Relaxed surfaces of CsAgTeS3 (P213)

Miller indices refer to the conventional cell with roughly a = 9.3 Å. A slab's termination, or an adsorbate's site, needn't be the most stable one. Unless it was free, the lattice is the bulk crystal's, which may come from another functional.

A (100) slab (8 Ag, 8 Cs, 24 S and 8 Te atoms), relaxed in r2SCAN+rVV10:
48
Lattice="9.2296 0 0 0 9.2296 0 0 0 33.4209" pbc="T T F"
S 1.773 0.862 8.318
S 8.471 7.478 8.368
Ag 3.607 8.624 8.66
Te 6.675 6.22 9.03
S 3.876 3.75 9.304
Cs 7.495 1.404 9.374
S 5.217 7.785 10.129
Te 2.78 1.878 10.23
Cs 1.627 6.199 10.609
S 7.437 5.186 11.029
Ag 5.439 3.749 11.199
S 0.905 2.788 11.362
S 5.572 1.842 12.78
Ag 0.898 0.912 12.956
S 2.782 8.565 13.096
Cs 6.245 7.552 13.62
Te 7.45 2.838 13.829
S 0.728 5.604 13.966
S 8.502 0.963 14.824
Te 1.785 7.483 14.954
Cs 3.008 3 15.122
S 6.462 3.902 15.702
Ag 8.349 5.485 15.828
S 3.664 6.485 15.988
S 8.279 7.36 17.432
Ag 3.734 8.359 17.593
S 1.847 0.713 17.719
Cs 7.622 1.615 18.299
Te 6.399 6.361 18.467
S 3.888 3.652 18.597
S 5.343 8.24 19.455
Te 2.835 1.777 19.592
Cs 1.63 6.293 19.801
S 7.396 5.28 20.325
Ag 5.513 3.702 20.465
S 0.957 2.773 20.641
S 5.52 1.827 22.059
Ag 0.824 0.865 22.222
S 2.822 8.658 22.392
Cs 6.242 7.645 22.812
Te 7.395 2.737 23.191
S 0.602 6.059 23.292
Cs 2.88 3.211 24.047
S 8.49 0.865 24.117
Te 2.06 7.625 24.391
Ag 8.222 5.22 24.76
S 6.388 3.753 25.103
S 3.856 6.367 25.053

A (221) slab (16 Ag, 16 Cs, 48 S and 16 Te atoms), relaxed in r2SCAN+rVV10 with the first 48 atoms held:
96
Lattice="13.0526 0 0 6.5263 19.579 0 0 0 31.6304" pbc="T T F"
S 5.72 2.498 13.094
Cs 7.51 17.835 13.136
Ag 3.263 2.337 13.254
Te 4.033 9.215 13.55
S 12.86 13.019 13.626
S 7.722 9.069 13.703
Ag 11.039 0.255 13.843
Te 9.789 7.932 13.913
Te 13.053 3.007 13.999
Ag 6.526 6.943 14.071
Cs 16.316 14.037 14.211
S 4.069 6.968 14.297
S 16.509 17.661 14.343
S 15.055 10.004 14.479
Cs 13.053 18.819 14.528
S 11.599 4.781 14.588
S 11.243 9.683 14.57
Cs 8.806 12.397 14.675
S 10.403 16.317 14.723
S 2.067 3.759 14.877
S 7.787 4.974 14.861
Te 5.756 3.776 15.088
Ag 11.804 14.395 15.381
S 12.439 1.336 15.563
Cs 14.037 6.958 16.213
S 5.72 11.2 16.17
Ag 16.316 11.039 16.331
Te 17.086 17.917 16.626
S 6.333 2.142 16.703
S 7.722 17.771 16.779
Ag 11.039 8.957 16.92
Te 9.789 16.634 16.989
Te 13.053 11.708 17.076
Ag 6.526 15.644 17.148
Cs 9.789 3.159 17.287
S 9.982 6.784 17.42
S 17.122 15.669 17.374
Cs 6.526 7.942 17.604
S 11.243 18.384 17.647
S 15.055 18.706 17.556
S 11.599 13.483 17.665
Cs 2.279 1.519 17.751
S 3.876 5.44 17.8
S 7.787 13.676 17.938
S 15.12 12.461 17.954
Te 5.756 12.478 18.165
Ag 5.277 3.518 18.458
S 12.439 10.038 18.639
S 10.103 19.485 8.237
S 16.462 18.074 8.747
Cs 6.772 19.137 8.788
Ag 16.688 15.82 9.484
Te 6.479 13.683 9.755
S 17.235 13.671 10.314
S 7.133 15.88 10.345
Te 4.051 0.38 10.407
S 11.02 13.68 10.472
Ag 9.567 15.724 10.47
Ag 13.157 17.607 10.926
S 7.647 0.296 11.013
Te 16.181 18.663 11.026
S 3.575 9.198 11.229
Ag 5.357 10.802 11.171
S 14.329 15.448 11.215
S 11.264 0.82 11.433
S 2.03 1.169 11.432
S 7.257 12.215 11.434
Cs 13.028 10.377 11.464
S 10.721 17.783 11.493
S 10.434 7.721 11.584
Cs 8.827 3.519 11.826
Te 12.231 14.786 12.135
Ag 11.719 6.015 12.59
S 12.204 0.503 18.953
Cs 13.854 15.878 19.041
Ag 9.809 0.239 19.422
Te 10.607 6.998 19.715
S 6.102 10.846 19.78
S 14.187 6.612 19.946
Ag 10.198 18.538 19.923
Cs 9.479 11.426 19.953
Te 6.59 0.671 20.138
Te 3.263 5.56 20.106
Cs 15.724 9.761 20.205
S 10.537 4.714 20.394
Ag 12.971 4.442 20.472
S 8.724 7.982 20.644
S 5.074 2.445 20.668
S 4.756 7.143 20.92
Te 13.04 0.614 21.139
S 1.352 2.559 21.092
S 8.56 1.391 21.192
S 8.16 18.487 21.291
S 12.327 18.475 21.484
Cs 7.411 4.923 21.696
Cs 3.603 0.904 23.252

A (210) slab (12 Ag, 12 Cs, 36 S and 12 Te atoms), relaxed in r2SCAN+rVV10 with the first 32 atoms held:
72
Lattice="9.2296 0 0 0 20.6381 0 0 0 29.4795" pbc="T T F"
S 0.709 13.232 12.318
Ag 3.732 19.453 12.281
S 5.597 4.32 12.583
S 3.906 8.226 12.625
S 8.52 2.093 12.727
S 0.982 5.999 12.768
S 5.324 17.725 13.034
Ag 8.346 11.504 13.071
Ag 5.498 6.586 13.555
S 1.849 20.077 13.749
Te 7.467 3.826 13.951
S 3.633 11.78 14.013
Cs 6.226 14.348 14.019
Te 1.763 13.171 14.438
S 2.765 15.315 14.545
Cs 3.003 2.785 14.641
Cs 7.618 19.917 14.838
S 7.38 7.387 14.935
Te 6.378 9.531 15.041
Cs 1.612 8.354 15.46
S 8.248 10.921 15.467
Te 2.852 18.876 15.528
S 6.464 2.625 15.73
Ag 0.883 16.115 15.925
S 0.709 4.976 16.445
Ag 3.732 11.198 16.409
S 5.597 16.703 16.711
S 3.906 20.609 16.752
S 8.52 14.476 16.855
S 0.982 18.381 16.896
Ag 8.346 3.249 17.199
S 5.324 9.47 17.162
S 0.988 0.836 8.027
S 5.982 9.534 8.336
S 5.814 13.109 9.09
Ag 8.66 20.225 9.272
Te 7.165 11.138 9.438
S 1.482 8.124 9.818
Cs 6.163 2.19 9.917
S 3.891 20.131 9.916
Te 1.993 0.898 10.194
S 2.829 3.094 10.359
Ag 7.152 14.497 10.392
Cs 3.278 10.968 10.533
Cs 7.479 7.299 10.784
Te 6.507 17.736 11.007
Te 2.656 6.741 11.232
Cs 2.4 16.292 11.221
S 7.554 19.818 11.283
S 8.23 16.212 11.6
S 6.6 10.581 11.694
Ag 0.93 3.719 11.82
Ag 5.545 18.983 17.66
S 1.985 12.121 17.785
S 3.615 6.49 17.88
S 2.939 2.884 18.197
Te 7.271 15.961 18.248
Cs 7.015 6.41 18.259
Te 1.892 4.966 18.472
Cs 2.864 15.403 18.695
Cs 7.893 11.734 18.946
Ag 2.538 8.205 19.087
S 7.444 19.607 19.12
Te 6.607 1.165 19.286
S 8.506 2.571 19.564
Cs 1.548 20.512 19.563
S 6.097 14.578 19.661
Te 2.55 11.564 20.042
Ag 4.045 2.477 20.208
S 1.199 9.593 20.389
S 1.367 13.167 21.143
S 5.603 1.228 21.453

A (201) slab (12 Ag, 12 Cs, 36 S and 12 Te atoms), relaxed in r2SCAN+rVV10 with the first 40 atoms held:
72
Lattice="9.2296 0 0 0 20.6381 0 0 0 31.0235" pbc="T T F"
Cs 3.003 9.598 12.318
Te 6.378 2.852 12.717
Ag 3.732 5.006 12.811
S 2.765 15.437 12.977
S 0.982 19.301 13.018
Cs 6.226 14.348 13.137
S 6.464 10.124 13.284
Ag 5.498 20.243 13.295
S 1.849 6.387 13.612
Ag 0.883 16.905 13.601
Cs 1.612 2.162 13.759
S 7.38 1.074 13.919
S 5.597 17.847 13.877
Ag 8.346 11.504 14.085
Te 1.763 13.658 14.178
S 5.324 4.076 14.45
Cs 7.618 6.912 14.578
S 3.633 12.29 14.673
S 8.52 16.152 15.329
Te 7.467 18.273 15.268
S 3.906 8.614 15.695
Te 2.852 6.493 15.755
S 8.248 12.475 16.351
Cs 3.003 17.854 16.445
S 0.709 0.051 16.573
Te 6.378 11.107 16.845
Ag 3.732 13.262 16.939
S 2.765 3.054 17.105
S 0.982 6.918 17.146
Cs 6.226 1.965 17.264
Ag 5.498 7.86 17.422
S 6.464 18.379 17.412
Ag 0.883 4.523 17.729
S 1.849 14.642 17.739
Cs 1.612 10.417 17.887
S 5.597 5.465 18.005
S 7.38 9.329 18.046
Ag 8.346 19.759 18.212
Te 1.763 1.275 18.306
Cs 7.618 15.167 18.706
Cs 3.538 1.714 8.341
S 2.768 7.113 8.338
S 0.852 3.942 8.403
Cs 6.866 6.138 9.384
Ag 1.048 8.302 9.463
S 0.79 0.252 9.715
Te 1.984 5.425 9.824
S 5.509 9.256 9.845
S 4.002 4.316 10.448
Ag 0.118 2.487 10.497
Te 7.224 10.205 11.045
Te 2.209 19.548 11.066
S 8.847 8.444 11.307
S 3.888 0.512 11.624
S 8.287 4.124 12.042
S 0.677 12.454 12.446
S 5.292 12.311 18.577
S 3.672 0.003 18.981
S 8.502 3.616 19.4
S 4.232 16.321 19.716
Te 6.823 5.218 19.958
Te 2.609 14.56 19.978
Ag 4.733 1.641 20.526
S 8.616 20.45 20.576
S 0.894 15.51 21.179
Te 6.599 19.34 21.199
S 5.405 3.875 21.308
Ag 5.663 16.464 21.56
Cs 2.252 18.627 21.64
S 5.467 0.185 22.621
Cs 8.153 2.414 22.683
S 7.383 17.653 22.686

A (502) slab (24 Ag, 24 Cs, 72 S and 24 Te atoms), relaxed in r2SCAN+rVV10 with the first 80 atoms held:
144
Lattice="9.2296 0 0 0 49.703 0 0 0 31.0692" pbc="T T F"
Ag 3.732 5.708 12.599
S 6.464 10.847 12.645
S 5.597 18.593 12.595
Te 6.378 3.553 12.685
Te 1.763 14.443 13.243
S 1.849 7.149 13.282
Ag 8.346 12.288 13.329
S 0.709 42.215 13.332
S 0.982 49.106 13.332
Cs 3.003 39.379 13.44
Ag 5.498 0.365 13.53
S 3.906 30.108 13.459
S 2.765 45.252 13.612
Te 2.852 28 13.696
Cs 1.612 2.952 13.78
S 3.633 13.121 13.849
S 8.248 34.011 13.792
Te 7.467 19.132 13.946
Cs 6.226 44.18 13.862
S 7.38 1.88 14.029
Ag 0.883 46.767 14.112
Cs 7.618 7.753 14.202
S 8.52 17.024 14.182
S 5.324 4.917 14.31
Ag 3.732 34.844 14.313
S 5.597 47.729 14.309
Te 6.378 32.689 14.398
S 6.464 39.983 14.359
S 0.709 21.649 15.046
S 0.982 28.539 15.046
S 1.849 36.286 14.996
Ag 8.346 41.425 15.043
Te 1.763 43.579 14.957
S 3.906 9.542 15.173
Cs 3.003 18.812 15.154
Ag 5.498 29.501 15.243
S 2.765 24.685 15.326
Te 2.852 7.433 15.409
S 8.248 13.445 15.506
Cs 1.612 32.088 15.494
Cs 6.226 23.614 15.575
S 3.633 42.257 15.563
S 7.38 31.016 15.743
Te 7.467 48.268 15.66
Ag 0.883 26.2 15.826
Cs 7.618 36.89 15.916
S 8.52 46.16 15.896
Ag 3.732 14.277 16.027
S 5.597 27.162 16.023
S 5.324 34.053 16.024
Te 6.378 12.122 16.112
S 6.464 19.416 16.073
S 1.849 15.719 16.71
Te 1.763 23.012 16.671
S 0.709 1.082 16.759
S 0.982 7.973 16.76
Ag 8.346 20.858 16.756
S 3.906 38.678 16.887
Cs 3.003 47.948 16.867
S 2.765 4.118 17.04
Ag 5.498 8.934 16.957
Te 2.852 36.57 17.123
Cs 1.612 11.521 17.208
S 8.248 42.581 17.22
Cs 6.226 3.047 17.289
S 3.633 21.69 17.277
Te 7.467 27.702 17.374
Ag 0.883 5.634 17.54
S 7.38 10.45 17.457
Cs 7.618 16.323 17.63
S 8.52 25.593 17.61
S 5.597 6.595 17.737
S 5.324 13.486 17.738
Ag 3.732 43.413 17.741
Te 6.378 41.259 17.826
S 6.464 48.552 17.787
Te 1.763 2.446 18.385
S 1.849 44.855 18.424
Ag 8.346 0.291 18.47
S 0.982 37.109 18.474
S 2.765 7.451 7.956
S 0.856 4.297 8.303
Cs 3.538 2.067 8.416
Ag 1.078 8.746 9.011
Cs 6.92 6.524 9.085
S 5.453 9.608 9.368
Te 1.997 5.898 9.586
S 2.93 36.579 9.737
S 1.022 33.336 9.786
S 0.79 0.725 9.915
S 4.013 4.839 10.295
Cs 3.149 30.441 10.282
Te 7.183 10.716 10.397
Ag 0.122 3.022 10.503
Ag 1.112 37.772 10.73
S 8.858 9.036 10.822
Cs 6.537 35.848 10.805
S 5.508 39.082 10.938
Te 2.108 34.921 11.241
Te 2.208 49.196 11.364
S 0.665 13.13 11.617
S 1.961 27.643 11.595
S 3.888 1.133 11.792
Ag 8.983 33.075 11.778
S 8.289 4.769 11.922
Cs 2.987 10.301 11.86
S 2.863 16.076 11.864
S 3.991 33.759 12.048
Te 7.278 39.933 12.129
Cs 6.216 15.109 12.366
Ag 0.899 17.238 12.482
S 8.794 38.08 12.465
S 4.179 17.622 18.605
Ag 5.514 38.464 18.587
Cs 1.601 40.593 18.703
Te 2.663 15.769 18.94
S 8.606 21.943 19.021
S 3.674 1.229 19.147
S 7.478 39.626 19.205
Cs 7.601 45.4 19.209
S 8.503 4.865 19.278
Ag 4.368 22.626 19.291
S 6.575 28.059 19.475
S 5.28 42.572 19.452
Te 6.823 6.506 19.705
Te 6.723 20.781 19.828
S 0.893 16.62 20.131
S 4.243 46.666 20.247
Ag 5.727 17.93 20.339
Cs 1.923 19.854 20.265
Ag 4.737 2.977 20.566
Te 2.568 44.985 20.673
S 8.628 1.16 20.774
Cs 7.764 25.26 20.787
S 5.405 5.274 21.154
S 7.545 19.123 21.332
S 5.637 22.366 21.283
Te 6.611 0.101 21.483
S 0.838 46.094 21.701
Cs 2.305 49.177 21.984
Ag 5.693 46.955 22.058
Cs 8.153 3.932 22.654
S 5.471 1.702 22.766
S 7.38 48.251 23.113

A (110) slab (8 Ag, 8 Cs, 24 S and 8 Te atoms), relaxed in r2SCAN+rVV10 with the first 20 atoms held:
48
Lattice="9.2296 0 0 0 13.0526 0 0 0 30.7279" pbc="T T F"
S 8.248 1.454 12.926
Te 6.378 0 12.962
S 8.52 5.265 13.119
S 7.38 10.985 13.539
Ag 3.732 2.014 13.732
Te 7.467 7.296 13.732
Cs 1.612 12.069 13.732
Cs 3.003 6.526 14.716
S 1.849 3.07 14.928
S 5.324 0.613 14.993
S 0.709 9.176 15.734
S 6.464 6.719 15.8
Cs 7.618 3.263 16.012
Te 2.852 2.493 16.996
Ag 8.346 7.775 16.996
Cs 6.226 10.773 16.996
S 2.765 11.857 17.188
S 3.906 4.524 17.609
S 3.633 8.335 17.802
Te 1.763 9.789 17.765
Cs 3.068 0.285 8.417
S 0.517 2.482 9.319
S 0.523 11.408 9.608
Te 2.086 9.774 10.343
S 2.661 5.346 10.389
Cs 6.33 4.155 10.767
Ag 0.003 0.421 10.858
S 3.866 11.163 11.092
Te 1.716 3.344 11.164
S 3.635 1.911 11.28
Ag 0.967 6.519 11.737
S 5.594 7.313 12.288
S 1.185 8.906 12.322
Ag 5.539 9.786 12.282
Ag 0.924 0.003 18.446
S 5.8 0.883 18.406
S 0.979 2.476 18.44
Ag 5.582 3.27 18.991
S 8.25 7.879 19.448
Te 6.331 6.445 19.564
S 8.481 11.679 19.636
Ag 4.617 9.368 19.87
Cs 1.716 5.635 19.961
S 7.276 4.443 20.339
Te 6.701 0.016 20.385
S 5.138 11.434 21.12
S 5.132 7.307 21.408
Cs 7.682 9.504 22.31

A (502) slab (24 Ag, 24 Cs, 72 S and 24 Te atoms), relaxed in r2SCAN+rVV10 with the first 62 atoms held:
144
Lattice="9.2296 0 0 0 49.703 0 0 0 27.6414" pbc="T T F"
S 0.709 13.079 11.618
S 3.906 0.972 11.745
Cs 3.003 10.243 11.726
Ag 5.498 20.932 11.816
Te 2.852 48.567 11.982
S 8.248 4.875 12.078
Cs 6.226 15.044 12.148
Cs 1.612 23.519 12.066
S 3.633 33.688 12.135
Te 7.467 39.699 12.232
S 7.38 22.447 12.315
Ag 0.883 17.631 12.398
Cs 7.618 28.32 12.488
S 8.52 37.591 12.468
Ag 3.732 5.708 12.599
S 6.464 10.847 12.645
S 5.597 18.593 12.595
S 5.324 25.483 12.596
Te 6.378 3.553 12.685
Te 1.763 14.443 13.243
S 1.849 7.149 13.282
Ag 8.346 12.288 13.329
S 0.709 42.215 13.332
S 0.982 49.106 13.332
Cs 3.003 39.379 13.44
Ag 5.498 0.365 13.53
S 3.906 30.108 13.459
S 2.765 45.252 13.612
Te 2.852 28 13.696
Cs 1.612 2.952 13.78
S 3.633 13.121 13.849
S 8.248 34.011 13.792
Te 7.467 19.132 13.946
Cs 6.226 44.18 13.862
S 7.38 1.88 14.029
Ag 0.883 46.767 14.112
Cs 7.618 7.753 14.202
S 8.52 17.024 14.182
S 5.324 4.917 14.31
Ag 3.732 34.844 14.313
S 5.597 47.729 14.309
Te 6.378 32.689 14.398
S 6.464 39.983 14.359
S 0.709 21.649 15.046
S 0.982 28.539 15.046
S 1.849 36.286 14.996
Ag 8.346 41.425 15.043
Te 1.763 43.579 14.957
S 3.906 9.542 15.173
Cs 3.003 18.812 15.154
Ag 5.498 29.501 15.243
S 2.765 24.685 15.326
Te 2.852 7.433 15.409
S 8.248 13.445 15.506
Cs 1.612 32.088 15.494
Cs 6.226 23.614 15.575
S 3.633 42.257 15.563
Te 7.467 48.268 15.66
Ag 0.883 26.2 15.826
Cs 7.618 36.89 15.916
S 8.52 46.16 15.896
S 5.324 34.053 16.024
S 1.018 4.051 8.034
S 3.81 42.162 8.04
S 2.847 7.231 8.259
Cs 3.668 1.663 8.439
Te 2.866 40.08 8.598
Te 6.55 44.421 8.906
S 8.392 45.777 8.913
Ag 1.069 8.494 9.178
Cs 6.559 6.303 9.262
S 5.494 9.626 9.325
Ag 8.559 3.154 9.422
Te 1.859 5.561 9.645
Ag 3.637 46.826 9.599
Ag 5.25 41.075 9.699
S 1.856 48.371 9.785
S 0.605 33.597 10.022
S 1.089 40.527 10.021
S 6.63 2.101 10.143
S 3.934 21.773 10.067
Cs 3.197 30.954 10.136
S 2.783 36.626 10.156
S 7.182 42.523 10.212
Te 7.24 10.642 10.41
S 3.777 4.451 10.481
Te 3.043 19.641 10.491
Cs 1.603 43.933 10.504
S 8.417 25.496 10.552
S 5.152 45.374 10.601
Cs 6.294 35.418 10.658
Ag 0.949 38.156 10.722
S 8.777 8.867 10.902
Te 6.564 24.216 10.937
S 5.593 39.014 10.925
S 6.485 31.215 11.017
Cs 7.56 48.611 10.956
Ag 3.74 26.522 11.227
S 1.802 27.852 11.516
Te 1.748 34.999 11.534
S 1.03 19.983 11.613
Ag 8.232 32.632 11.627
S 2.798 16.144 11.952
S 7.412 30.988 15.69
Ag 3.617 14.5 16.015
S 5.645 27.149 16.029
Te 6.363 12.134 16.108
S 6.417 19.281 16.125
Ag 8.355 20.61 16.415
S 1.871 15.917 16.624
S 0.978 8.119 16.717
Te 1.949 22.916 16.704
S 4.163 38.265 16.739
Cs 2.946 48.225 16.686
Ag 5.564 8.976 16.919
S 0.537 1.758 17.04
Cs 1.679 11.714 16.984
Cs 6.218 3.199 17.137
S 3.802 21.636 17.09
Te 7.658 27.491 17.15
Te 2.625 36.49 17.232
S 8.392 42.681 17.16
S 2.567 4.609 17.429
S 7.398 10.506 17.486
Cs 7.812 16.178 17.506
S 2.015 45.031 17.499
S 5.703 6.606 17.621
S 5.22 13.535 17.62
S 8.549 25.359 17.574
Ag 0.635 6.057 17.943
S 6.471 48.465 17.857
Ag 8.251 0.307 18.042
Te 6.474 41.572 17.996
Ag 3.944 43.978 18.22
S 0.879 37.507 18.317
Cs 1.944 40.829 18.38
Ag 5.684 38.638 18.463
S 3.777 1.355 18.728
Te 1.935 2.711 18.735
Te 7.481 7.052 19.043
Cs 8.283 45.469 19.202
S 7.461 39.901 19.382
S 8.425 4.97 19.601
S 5.633 43.081 19.608

A (502) slab (24 Ag, 24 Cs, 72 S and 24 Te atoms), relaxed in r2SCAN+rVV10 with the first 62 atoms held:
144
Lattice="9.2296 0 0 0 49.703 0 0 0 27.6414" pbc="T T F"
S 0.709 13.079 11.618
S 3.906 0.972 11.745
Cs 3.003 10.243 11.726
Ag 5.498 20.932 11.816
Te 2.852 48.567 11.982
S 8.248 4.875 12.078
Cs 6.226 15.044 12.148
Cs 1.612 23.519 12.066
S 3.633 33.688 12.135
Te 7.467 39.699 12.232
S 7.38 22.447 12.315
Ag 0.883 17.631 12.398
Cs 7.618 28.32 12.488
S 8.52 37.591 12.468
Ag 3.732 5.708 12.599
S 6.464 10.847 12.645
S 5.597 18.593 12.595
S 5.324 25.483 12.596
Te 6.378 3.553 12.685
Te 1.763 14.443 13.243
S 1.849 7.149 13.282
Ag 8.346 12.288 13.329
S 0.709 42.215 13.332
S 0.982 49.106 13.332
Cs 3.003 39.379 13.44
Ag 5.498 0.365 13.53
S 3.906 30.108 13.459
S 2.765 45.252 13.612
Te 2.852 28 13.696
Cs 1.612 2.952 13.78
S 3.633 13.121 13.849
S 8.248 34.011 13.792
Te 7.467 19.132 13.946
Cs 6.226 44.18 13.862
S 7.38 1.88 14.029
Ag 0.883 46.767 14.112
Cs 7.618 7.753 14.202
S 8.52 17.024 14.182
S 5.324 4.917 14.31
Ag 3.732 34.844 14.313
S 5.597 47.729 14.309
Te 6.378 32.689 14.398
S 6.464 39.983 14.359
S 0.709 21.649 15.046
S 0.982 28.539 15.046
S 1.849 36.286 14.996
Ag 8.346 41.425 15.043
Te 1.763 43.579 14.957
S 3.906 9.542 15.173
Cs 3.003 18.812 15.154
Ag 5.498 29.501 15.243
S 2.765 24.685 15.326
Te 2.852 7.433 15.409
S 8.248 13.445 15.506
Cs 1.612 32.088 15.494
Cs 6.226 23.614 15.575
S 3.633 42.257 15.563
Te 7.467 48.268 15.66
Ag 0.883 26.2 15.826
Cs 7.618 36.89 15.916
S 8.52 46.16 15.896
S 5.324 34.053 16.024
S 3.84 42.158 8.006
S 1.011 4.074 8.05
S 2.858 7.246 8.259
Cs 3.652 1.668 8.44
Te 2.897 40.065 8.526
Te 6.562 44.415 8.91
S 8.408 45.766 8.936
Ag 1.072 8.504 9.171
Cs 6.564 6.323 9.253
S 5.493 9.64 9.32
Ag 8.559 3.182 9.453
Ag 3.637 46.816 9.605
Te 1.875 5.579 9.652
Ag 5.261 41.059 9.67
S 1.86 48.366 9.785
S 1.11 40.495 9.946
S 0.615 33.615 10.016
S 6.633 2.087 10.119
S 3.932 21.766 10.077
Cs 3.203 30.953 10.138
S 2.798 36.638 10.167
S 7.187 42.511 10.208
Te 7.241 10.65 10.41
Te 2.996 19.642 10.425
S 3.793 4.459 10.475
Cs 1.626 43.895 10.491
S 8.416 25.497 10.551
Cs 6.293 35.419 10.649
S 5.157 45.366 10.602
Ag 0.94 38.154 10.714
S 8.776 8.87 10.894
Te 6.565 24.215 10.938
S 5.593 39.014 10.925
S 6.511 31.235 10.986
Cs 7.56 48.6 10.956
Ag 3.739 26.52 11.227
S 1.804 27.854 11.513
Te 1.757 35.009 11.535
S 1.013 19.979 11.602
Ag 8.246 32.649 11.624
S 2.797 16.143 11.954
S 7.412 30.989 15.687
Ag 3.631 14.483 16.018
S 5.628 27.154 16.04
Te 6.372 12.123 16.107
S 6.419 19.278 16.128
Ag 8.354 20.612 16.415
S 0.978 8.118 16.716
S 1.896 15.897 16.655
Te 1.95 22.917 16.703
S 4.161 38.263 16.747
Cs 2.945 48.235 16.685
Ag 5.555 8.978 16.927
S 0.542 1.766 17.039
Cs 1.678 11.714 16.992
S 3.801 21.635 17.091
Cs 6.241 3.237 17.15
Te 7.611 27.49 17.217
Te 2.626 36.482 17.232
S 8.408 42.673 17.166
S 2.572 4.621 17.434
S 7.413 10.495 17.474
Cs 7.817 16.179 17.504
S 2.018 45.046 17.523
S 5.229 13.517 17.625
S 8.547 25.366 17.564
S 5.725 6.637 17.695
S 6.475 48.469 17.857
Ag 8.252 0.316 18.036
Ag 0.646 6.074 17.971
Te 6.49 41.553 17.989
Ag 3.944 43.95 18.188
S 0.879 37.492 18.322
Cs 1.949 40.809 18.388
Ag 5.687 38.628 18.47
S 3.794 1.367 18.706
Te 1.947 2.718 18.731
Te 7.512 7.068 19.115
Cs 8.267 45.464 19.202
S 7.473 39.886 19.382
S 8.454 4.974 19.636
S 5.626 43.059 19.591

A (111) slab (12 Ag, 12 Cs, 36 S and 12 Te atoms), relaxed in r2SCAN+rVV10 with the first 33 atoms held:
72
Lattice="13.0526 0 0 6.5263 11.3039 0 0 0 31.2525" pbc="T T F"
Cs 14.037 3.2 12.405
Cs 8.806 8.852 12.405
Cs 16.316 10.556 12.405
S 3.876 1.307 13.519
S 9.982 2.704 13.519
S 5.72 7.293 13.519
Ag 11.039 4.931 13.629
Ag 16.316 7.094 13.629
Ag 11.804 10.583 13.629
Cs 6.526 3.768 14.012
Te 13.053 7.536 14.528
S 12.439 5.503 15.578
S 15.12 8.021 15.578
S 11.599 9.084 15.578
Ag 0 0 15.669
Te 3.263 0.995 15.785
Te 10.559 2.329 15.785
Te 5.756 7.98 15.785
S 14.249 2.147 15.893
S 7.787 9.195 15.893
S 17.122 11.266 15.893
S 4.717 2.501 16.895
S 8.528 2.835 16.895
S 6.333 5.968 16.895
Cs 15.332 5.084 17.734
Cs 9.789 6.788 17.734
Cs 14.037 10.736 17.734
S 12.246 3.525 18.847
S 16.929 8.843 18.847
S 9.982 10.239 18.847
Ag 4.512 1.163 18.958
Ag 9.789 3.326 18.958
Ag 5.277 6.815 18.958
Te 0 0 8.091
S 10.455 4.795 8.31
S 16.725 6.657 8.31
S 11.978 11.156 8.31
Ag 3.318 0.859 8.615
Ag 10.65 2.444 8.615
Ag 5.611 8.001 8.615
Cs 13.053 7.536 8.824
S 10.918 0.152 9.097
S 1.199 1.773 9.097
S 7.462 9.379 9.097
Ag 6.526 3.768 10.269
Te 5.836 0.513 10.548
S 7.876 1.699 10.51
S 4.059 3.634 10.51
Te 9.691 4.798 10.548
Te 4.052 5.994 10.548
S 7.644 5.972 10.51
S 11.166 6.343 11.611
S 15.029 6.499 11.611
S 12.963 9.766 11.611
Cs 0 0 19.406
Te 6.526 3.768 19.825
S 6.019 1.696 20.859
S 8.574 4.365 20.859
S 4.985 5.243 20.859
Te 12.235 4.212 21.134
Ag 13.053 7.536 21.132
Te 16.34 8.49 21.134
Te 10.583 9.906 21.134
S 14.297 5.402 21.222
S 10.582 7.525 21.222
S 14.279 9.68 21.222
S 12.608 2.226 22.276
S 17.874 9.806 22.276
S 8.677 10.577 22.276
Cs 9.228 1.225 22.486
Cs 2.973 2.7 22.486
Cs 7.378 7.379 22.486
